Relaxed surfaces of TiVN (Pmn21)

Miller indices refer to the conventional cell with roughly a = 3.0 Å, b = 4.7 Å, c = 5.0 Å. A slab's termination, or an adsorbate's site, needn't be the most stable one. Unless it was free, the lattice is the bulk crystal's, which may come from another functional.

A (012) slab (20 N, 20 Ti and 20 V atoms), relaxed in r2SCAN with the first 22 atoms held:
60
Lattice="5.7189 0 0 0 10.5047 0 0 0 25.8477" pbc="T T F"
V 0 4.409 10.832
V 2.859 4.409 10.832
V 1.43 9.626 10.812
V 4.289 9.626 10.812
N 1.43 7.845 11.809
N 4.289 7.845 11.809
Ti 0 0.661 12.751
Ti 2.859 0.661 12.751
Ti 1.43 5.963 12.779
Ti 4.289 5.963 12.779
N 0 4.504 12.871
N 2.859 4.504 12.871
V 1.43 3.135 13.042
V 4.289 3.135 13.042
V 0 8.423 13.061
V 2.859 8.423 13.061
N 1.43 1.354 14.039
N 4.289 1.354 14.039
Ti 0 4.675 14.981
Ti 2.859 4.675 14.981
Ti 1.43 9.977 15.009
Ti 4.289 9.977 15.009
N 1.43 10.262 7.696
Ti 2.876 3.174 8.334
Ti 5.702 3.174 8.334
N 2.871 6.979 8.315
N 5.707 6.979 8.315
Ti 1.43 8.386 8.289
Ti 4.289 8.405 8.387
V 0.005 0.408 8.634
V 2.855 0.408 8.634
V 4.289 5.648 8.651
V 1.43 5.663 8.668
N 1.43 3.855 9.541
N 4.289 3.849 9.557
Ti 1.43 1.948 10.519
Ti 0.001 7.148 10.527
Ti 2.859 7.148 10.527
N 0 0.483 10.648
N 2.86 0.483 10.648
Ti 4.289 1.952 10.551
N 2.861 8.533 15.138
N 5.718 8.533 15.138
V 0.009 1.967 15.275
V 2.85 1.967 15.275
V 1.43 7.159 15.265
V 4.289 7.159 15.3
N 4.289 5.349 16.298
N 1.43 5.35 16.266
V 1.43 0.752 17.241
Ti 1.43 3.487 17.249
Ti 4.289 3.456 17.232
Ti 0.02 8.656 17.255
Ti 2.839 8.656 17.255
V 4.289 0.714 17.437
V 0.029 5.976 17.405
V 2.83 5.976 17.405
N 0.001 2.044 17.453
N 2.858 2.044 17.453
N 4.289 9.526 18.124

A (111) slab (20 N, 20 Ti and 20 V atoms), relaxed in r2SCAN with the first 22 atoms held:
60
Lattice="5.4091 0 0 -2.386 11.2977 0 0 0 25.6587" pbc="T T F"
Ti 3.166 2.315 10.887
Ti 3.873 5.153 10.859
Ti -0.731 7.964 10.887
Ti -0.024 10.802 10.859
N 1.365 2.786 11.733
N 2.877 8.434 11.733
V -0.336 3.252 12.648
V 1.176 8.901 12.648
V 4.352 0.418 12.667
V 0.454 6.067 12.667
N 4.163 5.064 12.882
N 0.265 10.712 12.882
Ti 1.655 1.272 13.078
Ti 2.362 4.11 13.051
Ti 3.166 6.921 13.078
Ti -1.536 9.759 13.051
N -0.147 1.743 13.925
N 1.365 7.391 13.925
V 3.562 2.209 14.839
V -0.336 7.858 14.839
V -1.057 5.024 14.859
V 0.454 10.673 14.859
N 0.431 10.593 7.526
N 0.286 1.487 8.346
N 1.698 7.111 8.289
V 2.589 5.326 8.428
V -1.097 11.058 8.388
V 1.932 2.478 8.529
Ti 3.921 0.526 8.584
V 3.387 7.979 8.63
Ti 0.731 8.973 8.566
Ti 4.696 3.314 8.702
Ti -0.014 6.166 8.664
N -1.018 9.468 9.516
N 2.907 3.821 9.57
V 2.678 9.943 10.446
V 0.461 1.487 10.48
V 1.166 4.317 10.48
V 1.969 7.134 10.474
N 4.154 0.448 10.65
N 0.249 6.11 10.676
N 2.645 4.018 15.059
N -1.257 9.674 15.064
Ti 0.831 3.043 15.247
Ti 0.113 0.212 15.276
Ti 1.642 5.868 15.272
Ti 2.345 8.701 15.254
N -0.156 6.342 16.144
N 3.735 0.705 16.155
V 3.536 6.924 16.879
V 2.026 1.155 17.028
V 2.819 3.868 16.959
V -1.103 9.633 17.028
Ti 0.836 7.674 17.323
Ti 4.739 2.059 17.355
N 1.143 2.976 17.412
Ti 0.116 4.781 17.391
N 2.629 8.649 17.411
Ti 1.589 10.478 17.474
N -0.203 10.874 18.063
